Relaxed surfaces of AlZn5Ni6 (C2/m)

Miller indices refer to the conventional cell with roughly a = 8.4 Å, b = 5.4 Å, c = 6.3 Å, beta = 98.8°. A slab's termination, or an adsorbate's site, needn't be the most stable one. Unless it was free, the lattice is the bulk crystal's, which may come from another functional.

A (001) slab (2 Al, 12 Ni and 10 Zn atoms), relaxed in r2SCAN:
24
Lattice="4.9787 0 0 2.0918 4.518 0 0 0 24.3127" pbc="T T F"
Zn 0.813 0.52 6.86
Zn 4.331 2.767 6.853
Ni 3.312 0.497 7.157
Ni 1.842 2.797 7.157
Ni 5.287 1.794 8.995
Ni 3.85 4.044 8.995
Zn 2.818 1.8 9.125
Al 6.365 4.067 9.125
Zn 1.266 0.809 11.077
Zn 4.792 3.062 11.089
Ni 3.761 0.803 11.16
Ni 2.309 3.075 11.16
Zn 3.413 2.181 13.236
Ni 5.897 2.186 13.153
Ni 4.462 4.433 13.153
Zn 6.957 4.446 13.224
Zn 1.861 1.189 15.187
Al 5.385 3.441 15.187
Ni 4.37 1.195 15.318
Ni 2.921 3.464 15.318
Ni 2.837 0.193 17.156
Ni 1.367 2.493 17.156
Zn 0.348 0.222 17.459
Zn 3.866 2.47 17.452

A (001) slab with CO added as an adsorbate (2 Al, 1 C, 12 Ni, 1 O and 10 Zn atoms), relaxed in r2SCAN with the first 16 atoms held:
26
Lattice="4.9787 0 0 2.0918 4.518 0 0 0 24.3127" pbc="T T F"
Zn 0.813 0.52 5.61
Zn 4.331 2.767 5.603
Ni 3.312 0.497 5.907
Ni 1.842 2.797 5.907
Ni 5.287 1.794 7.745
Ni 3.85 4.044 7.745
Zn 2.818 1.8 7.875
Al 6.365 4.067 7.875
Zn 1.266 0.809 9.827
Zn 4.792 3.062 9.839
Ni 3.761 0.803 9.91
Ni 2.309 3.075 9.91
Ni 5.897 2.186 11.903
Ni 4.462 4.433 11.903
Zn 3.413 2.181 11.986
Zn 6.957 4.446 11.974
Al 5.443 3.478 13.927
Zn 1.934 1.236 13.984
Ni 4.439 1.229 14.056
Ni 2.981 3.511 14.056
Ni 2.875 0.117 16.017
Ni 1.314 2.56 16.019
Zn 3.753 2.398 16.14
Zn 0.429 0.274 16.156
C 5.604 3.58 17.454
O 5.601 3.581 18.623

A (001) slab with CO added as an adsorbate (2 Al, 1 C, 12 Ni, 1 O and 10 Zn atoms), relaxed in r2SCAN with the first 16 atoms held:
26
Lattice="4.9787 0 0 2.0918 4.518 0 0 0 24.3127" pbc="T T F"
Zn 0.813 0.52 5.61
Zn 4.331 2.767 5.603
Ni 3.312 0.497 5.907
Ni 1.842 2.797 5.907
Ni 5.287 1.794 7.745
Ni 3.85 4.044 7.745
Zn 2.818 1.8 7.875
Al 6.365 4.067 7.875
Zn 1.266 0.809 9.827
Zn 4.792 3.062 9.839
Ni 3.761 0.803 9.91
Ni 2.309 3.075 9.91
Ni 5.897 2.186 11.903
Ni 4.462 4.433 11.903
Zn 3.413 2.181 11.986
Zn 6.957 4.446 11.974
Zn 1.948 1.23 13.953
Al 5.456 3.509 13.951
Ni 4.441 1.247 14.053
Ni 2.999 3.521 14.052
Ni 1.452 2.565 15.891
Zn 0.418 0.295 16.123
Ni 2.92 0.315 16.108
Zn 3.955 2.551 16.123
C 2.852 0.321 17.846
O 2.814 0.306 18.993
